Relaxed structures from a DFT study of Cr on Hf's site in free-standing monolayer 1T-HfSe2

They can include metastable forms and reference structures, such as a clean host or a free molecule. Learned potentials proposed many of the starting structures, and made any amorphous part.

A slab (CrHf35Se72, charge -1, net moment 3 μB), relaxed in r2SCAN+rVV10:
108
Lattice="22.5286 0 0 -11.2643 19.5103 0 0 0 19" pbc="T T F"
Se 5.615 1.072 7.937
Se 9.383 1.075 7.943
Se 13.147 1.074 7.944
Se 16.913 1.071 7.939
Se 0 4.333 7.939
Se 3.736 4.327 7.937
Se 7.506 4.334 7.929
Se 11.264 4.332 7.931
Se 15.022 4.332 7.928
Se 18.792 4.326 7.936
Se 5.622 7.589 7.943
Se 9.384 7.59 7.931
Se 13.144 7.589 7.93
Se 16.906 7.588 7.939
Se 7.504 10.848 7.944
Se 11.263 10.844 7.929
Se 15.024 10.848 7.94
Se 9.384 14.111 7.94
Se 13.142 14.112 7.938
Se -7.511 17.343 7.941
Se 7.511 17.343 7.944
Se 1.806 1.042 7.962
Se 20.72 1.043 7.962
Se -1.868 7.585 7.952
Se 1.869 7.585 7.953
Se -3.749 10.843 7.952
Se 0.001 10.839 7.96
Se 3.75 10.843 7.956
Se -5.63 14.1 7.953
Se -1.877 14.091 7.961
Se 1.878 14.091 7.963
Se 5.63 14.1 7.957
Se -3.761 17.336 7.954
Se 0.001 17.336 7.956
Se 3.762 17.336 7.957
Se 11.263 17.424 7.963
Cr 0 0 9.495
Hf 3.672 -0.001 9.497
Hf 7.479 0.001 9.498
Hf 11.264 0 9.501
Hf 15.05 0.001 9.502
Hf 18.854 0.002 9.498
Hf -1.836 3.18 9.496
Hf 1.835 3.18 9.494
Hf 5.606 3.237 9.473
Hf 9.378 3.246 9.484
Hf 13.149 3.246 9.484
Hf 16.92 3.239 9.472
Hf -3.739 6.476 9.495
Hf 0.001 6.475 9.521
Hf 3.74 6.477 9.498
Hf 7.5 6.499 9.484
Hf 11.265 6.504 9.481
Hf 15.028 6.5 9.482
Hf -1.879 9.745 9.513
Hf 1.878 9.745 9.515
Hf -5.632 9.755 9.496
Hf 5.632 9.755 9.501
Hf 9.386 9.764 9.485
Hf 13.143 9.766 9.483
Hf -7.525 13.034 9.497
Hf -3.764 13.011 9.514
Hf -0.001 13.007 9.519
Hf 3.763 13.011 9.518
Hf 7.526 13.034 9.501
Hf 11.263 13.035 9.474
Hf -5.658 16.274 9.521
Hf -1.887 16.264 9.516
Hf 1.884 16.264 9.517
Hf 5.655 16.272 9.525
Hf 9.425 16.332 9.5
Hf 13.099 16.328 9.496
Se 0 2.087 11.029
Se 7.501 2.174 11.043
Se 11.264 2.175 11.046
Se 15.027 2.176 11.044
Se 5.633 5.41 11.042
Se 9.386 5.419 11.038
Se 13.143 5.42 11.037
Se 16.895 5.411 11.041
Se 7.516 8.668 11.046
Se 11.265 8.672 11.038
Se 15.014 8.668 11.043
Se 9.397 11.926 11.045
Se 13.133 11.926 11.042
Se -9.458 18.467 11.03
Se 9.459 18.469 11.03
Se 3.752 2.167 11.052
Se 18.776 2.168 11.052
Se -1.879 5.398 11.055
Se 1.878 5.397 11.056
Se -3.761 8.662 11.054
Se -0.001 8.665 11.067
Se 3.759 8.661 11.057
Se -5.643 11.922 11.054
Se -1.881 11.92 11.067
Se 1.88 11.92 11.069
Se 5.643 11.923 11.059
Se -7.529 15.184 11.057
Se -3.76 15.177 11.068
Se -0.001 15.178 11.069
Se 3.76 15.178 11.072
Se 7.53 15.185 11.06
Se 11.265 15.177 11.053
Se -5.651 18.438 11.057
Se -1.884 18.436 11.057
Se 1.882 18.436 11.059
Se 5.651 18.44 11.06

A slab (CrHf35Se72, charge -1, net moment 3 μB), relaxed in HSE06:
108
Lattice="22.623 0 0 -11.3115 19.5921 0 0 0 19" pbc="T T F"
Se 5.641 1.08 7.934
Se 9.425 1.081 7.943
Se 13.203 1.078 7.947
Se 16.982 1.073 7.942
Se 3.755 4.347 7.935
Se 11.312 4.349 7.933
Se 15.084 4.347 7.925
Se 18.868 4.341 7.928
Se 0 4.352 7.933
Se 7.54 4.353 7.932
Se -1.875 7.615 7.938
Se 1.88 7.618 7.948
Se 5.648 7.622 7.944
Se 9.422 7.621 7.932
Se 13.196 7.618 7.922
Se 16.975 7.617 7.923
Se -3.763 10.888 7.932
Se 0.005 10.886 7.949
Se 7.534 10.895 7.946
Se 11.307 10.889 7.923
Se 15.084 10.892 7.922
Se -5.654 14.161 7.935
Se -1.881 14.153 7.948
Se 9.42 14.17 7.939
Se 13.194 14.17 7.926
Se -7.543 17.417 7.93
Se -3.774 17.412 7.945
Se 7.539 17.414 7.949
Se 1.815 1.048 7.959
Se 20.804 1.046 7.965
Se 3.769 10.891 7.956
Se 1.891 14.153 7.962
Se 5.654 14.161 7.963
Se 0.005 17.411 7.955
Se 3.779 17.409 7.964
Se 11.307 17.494 7.964
Cr 0 -0.002 9.491
Hf 3.69 -0.001 9.49
Hf 7.511 0.001 9.495
Hf 11.312 0.001 9.504
Hf 15.113 0.001 9.507
Hf 18.932 0.001 9.502
Hf -1.845 3.195 9.491
Hf 1.843 3.195 9.49
Hf 5.63 3.251 9.473
Hf 9.418 3.261 9.487
Hf 13.205 3.26 9.487
Hf 16.991 3.253 9.471
Hf -3.755 6.504 9.481
Hf 0 6.503 9.512
Hf 3.755 6.504 9.497
Hf 7.532 6.527 9.487
Hf 11.312 6.531 9.482
Hf 15.091 6.528 9.472
Hf -5.656 9.796 9.476
Hf -1.887 9.787 9.496
Hf 1.886 9.787 9.51
Hf 5.656 9.797 9.505
Hf 9.426 9.805 9.485
Hf 13.198 9.807 9.471
Hf -7.556 13.088 9.479
Hf -3.779 13.065 9.495
Hf 0 13.062 9.509
Hf 3.78 13.065 9.521
Hf 7.557 13.088 9.505
Hf 11.31 13.09 9.468
Hf -5.681 16.341 9.507
Hf -1.894 16.333 9.508
Hf 1.893 16.333 9.521
Hf 5.678 16.341 9.534
Hf -9.468 16.395 9.488
Hf 9.464 16.399 9.503
Se 0 2.097 11.021
Se 3.767 2.175 11.048
Se 7.533 2.181 11.044
Se 11.312 2.184 11.05
Se 15.091 2.187 11.047
Se -1.889 5.426 11.046
Se 5.655 5.433 11.044
Se 9.428 5.443 11.042
Se 13.201 5.446 11.036
Se 16.968 5.438 11.033
Se -3.777 8.701 11.036
Se 7.548 8.705 11.049
Se 11.317 8.711 11.035
Se 15.08 8.707 11.029
Se -5.665 11.972 11.035
Se 9.44 11.977 11.045
Se 13.193 11.976 11.031
Se -7.557 15.244 11.044
Se -9.496 18.543 11.02
Se -5.675 18.511 11.049
Se 9.498 18.545 11.031
Se 18.855 2.181 11.053
Se 1.883 5.422 11.052
Se -0.005 8.704 11.057
Se 3.773 8.699 11.056
Se -1.893 11.97 11.052
Se 1.883 11.97 11.066
Se 5.666 11.972 11.063
Se -3.777 15.237 11.054
Se -0.004 15.239 11.065
Se 3.773 15.24 11.078
Se 7.562 15.247 11.067
Se 11.317 15.238 11.051
Se -1.893 18.51 11.055
Se 1.888 18.513 11.064
Se 5.673 18.518 11.068

A slab (CrHf35Se72, charge -2, net moment 4 μB), relaxed in r2SCAN+rVV10:
108
Lattice="22.5286 0 0 -11.2643 19.5103 0 0 0 19" pbc="T T F"
Se 5.616 1.073 7.933
Se 9.384 1.077 7.932
Se 13.146 1.077 7.939
Se 16.911 1.073 7.938
Se -0.002 4.333 7.941
Se 3.737 4.326 7.934
Se 7.507 4.333 7.93
Se 11.266 4.332 7.936
Se 15.023 4.333 7.938
Se 18.791 4.325 7.944
Se -1.872 7.583 7.948
Se 1.869 7.584 7.948
Se 5.625 7.587 7.932
Se 9.386 7.589 7.934
Se 13.144 7.588 7.932
Se 16.904 7.587 7.947
Se 3.749 10.841 7.948
Se 7.506 10.845 7.941
Se 11.265 10.842 7.938
Se 15.023 10.845 7.948
Se -5.632 14.097 7.948
Se 1.877 14.091 7.944
Se 5.631 14.1 7.95
Se 9.386 14.109 7.939
Se 13.142 14.11 7.943
Se -7.512 17.341 7.942
Se -0.001 17.336 7.949
Se 7.511 17.342 7.945
Se 1.808 1.042 7.965
Se 20.718 1.041 7.969
Se -3.752 10.84 7.952
Se 0 10.837 7.952
Se -1.879 14.091 7.951
Se -3.762 17.336 7.95
Se 3.762 17.336 7.952
Se 11.261 17.422 7.969
Cr 0.001 0 9.499
Hf 3.685 0.002 9.494
Hf 7.488 0.001 9.495
Hf 11.265 0 9.498
Hf 15.041 -0.001 9.501
Hf 18.843 -0.001 9.504
Hf -1.836 3.178 9.5
Hf 1.842 3.187 9.492
Hf 5.613 3.24 9.472
Hf 9.381 3.246 9.487
Hf 13.146 3.245 9.493
Hf 16.916 3.24 9.481
Hf -3.74 6.477 9.501
Hf 0.001 6.478 9.519
Hf 3.745 6.481 9.494
Hf 7.504 6.499 9.486
Hf 11.263 6.502 9.491
Hf 15.024 6.5 9.493
Hf -1.877 9.75 9.51
Hf 1.88 9.748 9.505
Hf -5.632 9.755 9.503
Hf 5.632 9.755 9.497
Hf 9.385 9.761 9.492
Hf 13.142 9.761 9.494
Hf -7.523 13.033 9.503
Hf -3.759 13.011 9.511
Hf 0.002 13.008 9.509
Hf 3.762 13.01 9.508
Hf 7.521 13.028 9.5
Hf 11.263 13.033 9.481
Hf -9.429 16.331 9.5
Hf -5.653 16.272 9.519
Hf -1.882 16.265 9.507
Hf 1.883 16.264 9.509
Hf 5.649 16.27 9.52
Hf 9.419 16.324 9.506
Se 0.004 2.089 11.029
Se 7.502 2.174 11.043
Se 11.264 2.174 11.048
Se 15.026 2.173 11.049
Se 5.634 5.41 11.044
Se 7.515 8.669 11.047
Se 11.263 8.673 11.048
Se 9.394 11.927 11.049
Se -9.453 18.47 11.029
Se 9.456 18.468 11.032
Se 3.755 2.168 11.05
Se 18.777 2.168 11.057
Se -1.875 5.4 11.058
Se 1.881 5.401 11.058
Se 9.386 5.419 11.052
Se 13.142 5.418 11.05
Se 16.897 5.412 11.056
Se -3.757 8.665 11.057
Se 0.002 8.668 11.062
Se 3.76 8.664 11.054
Se 15.016 8.67 11.053
Se -5.639 11.925 11.059
Se -1.877 11.923 11.07
Se 1.881 11.921 11.063
Se 5.64 11.923 11.061
Se 13.135 11.927 11.055
Se -7.526 15.187 11.058
Se -3.757 15.178 11.064
Se 0.001 15.179 11.062
Se 3.759 15.177 11.064
Se 7.527 15.184 11.061
Se 11.266 15.178 11.058
Se -5.646 18.439 11.06
Se -1.881 18.434 11.058
Se 1.881 18.433 11.064
Se 5.648 18.437 11.063

A slab (CrHf35Se72, charge -2, net moment 4 μB), relaxed in r2SCAN+rVV10:
108
Lattice="22.5286 0 0 -11.2643 19.5103 0 0 0 19" pbc="T T F"
Se 5.615 1.075 7.947
Se 9.38 1.078 7.947
Se 13.144 1.079 7.939
Se 16.914 1.076 7.934
Se 0.002 4.336 7.944
Se 3.738 4.328 7.94
Se 7.506 4.335 7.938
Se 11.263 4.336 7.93
Se 15.022 4.337 7.933
Se 18.792 4.331 7.934
Se 5.624 7.588 7.941
Se 9.384 7.591 7.934
Se 13.145 7.592 7.936
Se 16.904 7.591 7.94
Se -0.001 10.839 7.947
Se 3.75 10.843 7.948
Se 7.507 10.846 7.934
Se 11.266 10.845 7.935
Se 15.023 10.848 7.94
Se 5.632 14.099 7.946
Se 9.389 14.111 7.936
Se 13.144 14.112 7.941
Se -7.509 17.346 7.95
Se 3.761 17.338 7.942
Se 7.513 17.344 7.937
Se 1.81 1.046 7.972
Se 20.724 1.046 7.965
Se -1.868 7.587 7.952
Se 1.869 7.585 7.951
Se -3.751 10.845 7.954
Se -5.632 14.101 7.959
Se -1.881 14.092 7.955
Se 1.878 14.091 7.951
Se -3.763 17.339 7.954
Se -0.002 17.339 7.95
Se 11.267 17.422 7.967
Cr 0 0.001 9.5
Hf 3.674 -0.001 9.506
Hf 7.48 0 9.506
Hf 11.264 0 9.499
Hf 15.048 0.001 9.492
Hf 18.854 0.001 9.492
Hf -1.839 3.191 9.498
Hf 1.839 3.189 9.503
Hf 5.609 3.241 9.484
Hf 16.919 3.243 9.474
Hf 9.381 3.251 9.492
Hf 13.147 3.252 9.487
Hf -3.741 6.485 9.501
Hf 0 6.482 9.523
Hf 3.74 6.485 9.503
Hf 7.501 6.504 9.492
Hf 11.265 6.509 9.49
Hf 15.027 6.505 9.49
Hf -1.879 9.746 9.512
Hf 1.877 9.748 9.51
Hf -5.632 9.755 9.504
Hf 5.632 9.756 9.498
Hf 9.386 9.763 9.488
Hf 13.143 9.765 9.492
Hf -3.764 13.007 9.515
Hf -0.001 13.002 9.51
Hf 3.762 13.007 9.504
Hf 7.524 13.026 9.494
Hf 11.264 13.029 9.478
Hf 15.005 13.026 9.505
Hf -5.656 16.268 9.528
Hf -1.884 16.259 9.513
Hf 1.882 16.26 9.505
Hf 5.654 16.269 9.513
Hf 9.424 16.322 9.494
Hf 13.102 16.32 9.502
Se -0.002 2.088 11.032
Se 11.266 2.171 11.048
Se 15.027 2.171 11.045
Se 9.385 5.419 11.047
Se 13.144 5.418 11.047
Se 16.896 5.408 11.046
Se 7.513 8.668 11.049
Se 9.394 11.926 11.048
Se 1.884 18.433 11.05
Se -9.46 18.465 11.034
Se 9.454 18.465 11.027
Se 3.752 2.167 11.06
Se 7.503 2.173 11.055
Se 18.774 2.164 11.05
Se -1.878 5.398 11.061
Se 1.877 5.399 11.062
Se 5.633 5.412 11.051
Se -3.758 8.662 11.067
Se 0 8.665 11.067
Se 3.758 8.664 11.063
Se 11.263 8.671 11.054
Se 15.014 8.665 11.052
Se -5.64 11.921 11.066
Se -1.879 11.919 11.067
Se 1.881 11.921 11.065
Se 5.64 11.922 11.055
Se 13.131 11.925 11.051
Se -7.528 15.182 11.069
Se -3.757 15.175 11.07
Se 0.003 15.175 11.069
Se 3.759 15.176 11.058
Se 7.526 15.183 11.057
Se 11.261 15.175 11.056
Se -5.65 18.437 11.065
Se -1.88 18.433 11.059
Se 5.649 18.436 11.05

A slab (CrHf35Se72, charge -2, net moment 2 μB), relaxed in HSE06:
108
Lattice="22.623 0 0 -11.3115 19.5921 0 0 0 19" pbc="T T F"
Se 5.64 1.079 7.938
Se 9.421 1.08 7.941
Se 13.201 1.08 7.941
Se 16.982 1.079 7.94
Se 3.753 4.346 7.939
Se 18.869 4.346 7.941
Se 0 4.356 7.94
Se 7.539 4.354 7.92
Se 11.311 4.352 7.93
Se 15.084 4.353 7.923
Se 5.644 7.62 7.941
Se 9.424 7.621 7.927
Se 13.199 7.621 7.931
Se 16.978 7.621 7.942
Se -3.765 10.887 7.944
Se 3.765 10.887 7.941
Se 7.534 10.894 7.941
Se 11.311 10.887 7.921
Se 15.088 10.894 7.943
Se 5.654 14.157 7.949
Se 9.425 14.169 7.938
Se 13.197 14.168 7.938
Se -7.54 17.415 7.939
Se 0 17.409 7.943
Se 7.54 17.415 7.939
Se 1.815 1.048 7.97
Se 20.807 1.049 7.97
Se -1.878 7.617 7.954
Se 1.878 7.618 7.951
Se 0 10.886 7.959
Se -1.884 14.149 7.957
Se 1.884 14.149 7.958
Se -5.654 14.157 7.952
Se -3.776 17.41 7.952
Se 3.775 17.411 7.952
Se 11.311 17.497 7.97
Cr 0 0 9.499
Hf 3.694 0 9.499
Hf 7.514 0.002 9.497
Hf 11.312 0 9.499
Hf 15.11 0 9.5
Hf 18.927 0 9.499
Hf -1.846 3.199 9.501
Hf 1.847 3.2 9.499
Hf 5.637 3.257 9.476
Hf 9.419 3.263 9.484
Hf 13.201 3.261 9.486
Hf 16.984 3.258 9.478
Hf -3.755 6.507 9.501
Hf 0.002 6.512 9.524
Hf 3.758 6.508 9.5
Hf 7.533 6.53 9.485
Hf 11.31 6.532 9.486
Hf 15.088 6.53 9.486
Hf -5.655 9.796 9.5
Hf -1.884 9.788 9.515
Hf 1.889 9.789 9.515
Hf 5.656 9.796 9.5
Hf 9.423 9.802 9.485
Hf 13.196 9.806 9.486
Hf -7.555 13.085 9.499
Hf -3.776 13.063 9.514
Hf 0.002 13.06 9.514
Hf 3.778 13.061 9.513
Hf 7.555 13.084 9.498
Hf 11.308 13.081 9.476
Hf -5.674 16.337 9.52
Hf -1.891 16.331 9.513
Hf 1.892 16.33 9.513
Hf 5.671 16.334 9.52
Hf 9.461 16.394 9.5
Hf 13.156 16.392 9.498
Se 0.001 2.096 11.028
Se 7.536 2.182 11.045
Se 15.088 2.182 11.047
Se 5.658 5.435 11.048
Se 9.428 5.442 11.04
Se 13.196 5.443 11.043
Se 16.966 5.434 11.047
Se 11.312 8.706 11.041
Se 9.433 11.975 11.048
Se 13.19 11.975 11.047
Se -9.496 18.544 11.028
Se 9.496 18.544 11.027
Se 3.772 2.178 11.059
Se 11.312 2.183 11.055
Se 18.852 2.177 11.059
Se -1.885 5.424 11.061
Se 1.887 5.423 11.06
Se -3.776 8.698 11.058
Se 0.001 8.705 11.08
Se 3.778 8.698 11.058
Se 7.547 8.705 11.058
Se 15.077 8.705 11.056
Se -5.666 11.973 11.059
Se -1.887 11.972 11.07
Se 1.889 11.972 11.072
Se 5.668 11.972 11.057
Se -7.557 15.247 11.058
Se -3.772 15.24 11.076
Se 0.001 15.241 11.069
Se 3.774 15.239 11.077
Se 7.558 15.247 11.058
Se 11.312 15.237 11.059
Se -5.671 18.513 11.058
Se -1.89 18.513 11.057
Se 1.89 18.513 11.056
Se 5.672 18.513 11.06

A slab (CrHf35Se72, net moment 2 μB), relaxed in rev-vdW-DF2:
108
Lattice="22.4991 0 0 -11.2495 19.4848 0 0 0 19" pbc="T T F"
Se 1.792 1.034 7.946
Se 20.705 1.035 7.946
Se 5.602 1.068 7.921
Se 9.369 1.071 7.923
Se 13.131 1.071 7.924
Se 16.896 1.067 7.921
Se 0 4.323 7.925
Se 3.726 4.318 7.921
Se 7.493 4.326 7.909
Se 11.249 4.326 7.91
Se 15.006 4.326 7.908
Se 18.773 4.318 7.921
Se -1.864 7.573 7.938
Se 1.864 7.573 7.938
Se 5.612 7.578 7.923
Se 9.371 7.58 7.91
Se 13.128 7.579 7.91
Se 16.887 7.578 7.923
Se -3.742 10.829 7.937
Se 0 10.823 7.945
Se 3.743 10.829 7.938
Se 7.493 10.836 7.924
Se 11.249 10.833 7.909
Se 15.006 10.836 7.923
Se -5.623 14.084 7.938
Se -1.876 14.073 7.945
Se 1.876 14.073 7.945
Se 5.623 14.084 7.939
Se 9.373 14.099 7.922
Se 13.126 14.1 7.921
Se -7.505 17.323 7.925
Se -3.759 17.312 7.938
Se 0 17.311 7.938
Se 3.759 17.313 7.939
Se 7.505 17.323 7.926
Se 11.249 17.415 7.947
Cr 0 0 9.5
Hf 3.662 0 9.5
Hf 7.466 0 9.5
Hf 11.249 0 9.5
Hf 15.033 0.001 9.501
Hf 18.835 0 9.501
Hf -1.83 3.168 9.5
Hf 1.831 3.171 9.499
Hf 5.598 3.232 9.473
Hf 9.366 3.241 9.481
Hf 13.133 3.241 9.481
Hf 16.9 3.234 9.472
Hf -3.732 6.465 9.499
Hf 0 6.463 9.527
Hf 3.733 6.466 9.5
Hf 7.49 6.491 9.481
Hf 11.25 6.495 9.48
Hf 15.01 6.492 9.48
Hf -5.625 9.742 9.499
Hf -1.877 9.731 9.519
Hf 1.876 9.731 9.519
Hf 5.625 9.742 9.5
Hf 9.374 9.753 9.481
Hf 13.126 9.754 9.48
Hf -7.516 13.02 9.5
Hf -3.76 12.994 9.519
Hf 0 12.989 9.519
Hf 3.759 12.993 9.519
Hf 7.518 13.018 9.5
Hf 11.249 13.022 9.473
Hf -1.885 16.243 9.519
Hf 1.882 16.244 9.519
Hf -9.421 16.314 9.5
Hf -5.653 16.253 9.526
Hf 5.648 16.251 9.527
Hf 9.415 16.315 9.502
Se 0 2.07 11.053
Se 3.744 2.162 11.074
Se 7.49 2.172 11.061
Se 11.25 2.173 11.062
Se 15.009 2.173 11.062
Se 18.755 2.162 11.075
Se -1.876 5.386 11.079
Se 1.876 5.385 11.079
Se 5.626 5.401 11.061
Se 9.374 5.412 11.055
Se 13.126 5.412 11.054
Se 16.872 5.401 11.061
Se -3.757 8.649 11.076
Se 3.756 8.649 11.077
Se 0 8.651 11.091
Se 7.507 8.656 11.063
Se 11.25 8.661 11.054
Se 14.993 8.656 11.062
Se -5.638 11.907 11.076
Se -1.878 11.905 11.09
Se 1.878 11.905 11.09
Se 5.638 11.907 11.077
Se 9.386 11.912 11.062
Se 13.114 11.911 11.061
Se -7.523 15.167 11.079
Se -3.757 15.159 11.091
Se 0 15.158 11.09
Se 3.757 15.159 11.092
Se 7.524 15.167 11.08
Se 11.25 15.161 11.075
Se -5.647 18.417 11.079
Se -1.881 18.413 11.077
Se 1.881 18.413 11.077
Se 5.647 18.417 11.08
Se -9.457 18.45 11.054
Se 9.458 18.451 11.053

A slab (CrHf35Se72, charge -1, net moment 3 μB), relaxed in rev-vdW-DF2:
108
Lattice="22.4991 0 0 -11.2495 19.4848 0 0 0 19" pbc="T T F"
Se 1.792 1.034 7.946
Se 20.704 1.036 7.946
Se 5.603 1.066 7.92
Se 9.369 1.069 7.922
Se 13.131 1.068 7.924
Se 16.896 1.065 7.921
Se 0 4.326 7.927
Se 3.725 4.319 7.919
Se 7.493 4.326 7.904
Se 11.25 4.325 7.904
Se 15.006 4.325 7.903
Se 18.774 4.319 7.918
Se -1.862 7.575 7.94
Se 1.863 7.575 7.942
Se 5.61 7.58 7.922
Se 9.37 7.581 7.904
Se 13.128 7.58 7.903
Se 16.889 7.579 7.919
Se -3.74 10.831 7.939
Se 3.742 10.831 7.943
Se 7.491 10.838 7.924
Se 11.249 10.833 7.904
Se 15.008 10.837 7.92
Se -5.621 14.084 7.941
Se 5.621 14.085 7.946
Se 9.371 14.1 7.922
Se 13.127 14.1 7.92
Se -7.503 17.322 7.928
Se -3.757 17.31 7.942
Se 0.001 17.31 7.943
Se 3.759 17.311 7.946
Se 7.503 17.321 7.931
Se 11.249 17.414 7.947
Se 0.001 10.826 7.951
Se -1.874 14.073 7.952
Se 1.876 14.073 7.954
Cr 0 0 9.501
Hf 3.66 0 9.5
Hf 7.466 0.001 9.499
Hf 11.25 0 9.501
Hf 15.034 0.001 9.503
Hf 18.837 0.002 9.501
Hf -1.83 3.17 9.499
Hf 1.829 3.17 9.497
Hf 5.597 3.232 9.467
Hf 9.366 3.241 9.475
Hf 13.132 3.241 9.475
Hf 16.9 3.234 9.466
Hf -3.732 6.465 9.496
Hf 0.001 6.465 9.531
Hf 3.733 6.466 9.499
Hf 7.49 6.491 9.474
Hf 11.25 6.495 9.471
Hf 15.009 6.492 9.472
Hf -5.624 9.742 9.496
Hf -1.877 9.732 9.521
Hf 1.876 9.732 9.523
Hf 5.625 9.743 9.501
Hf 9.373 9.752 9.475
Hf 13.126 9.754 9.473
Hf -7.516 13.02 9.498
Hf -3.76 12.994 9.522
Hf 0 12.99 9.527
Hf 3.76 12.993 9.527
Hf 7.518 13.02 9.501
Hf 11.248 13.02 9.468
Hf -1.884 16.244 9.524
Hf 1.882 16.244 9.526
Hf -5.652 16.254 9.531
Hf 5.649 16.252 9.535
Hf 9.417 16.316 9.503
Hf 13.078 16.313 9.499
Se 9.375 5.413 11.046
Se 13.125 5.414 11.045
Se 11.251 8.66 11.046
Se 0 2.073 11.052
Se 3.746 2.163 11.07
Se 7.491 2.174 11.056
Se 11.25 2.176 11.057
Se 15.008 2.176 11.057
Se 18.752 2.164 11.071
Se -1.879 5.387 11.077
Se 1.878 5.386 11.077
Se 5.629 5.401 11.055
Se 16.87 5.402 11.054
Se -3.759 8.649 11.074
Se 3.758 8.648 11.076
Se -0.001 8.653 11.093
Se 7.509 8.655 11.058
Se 14.991 8.655 11.054
Se -5.639 11.905 11.074
Se -1.88 11.904 11.093
Se 1.878 11.904 11.095
Se 5.639 11.905 11.079
Se 9.388 11.91 11.057
Se 13.113 11.909 11.055
Se -7.523 15.165 11.078
Se -3.756 15.158 11.093
Se 0 15.159 11.095
Se 3.756 15.159 11.097
Se 7.525 15.166 11.082
Se 11.251 15.158 11.072
Se -9.456 18.449 11.053
Se -5.646 18.418 11.078
Se -1.881 18.416 11.077
Se 1.88 18.416 11.079
Se 5.647 18.42 11.081
Se 9.457 18.451 11.053
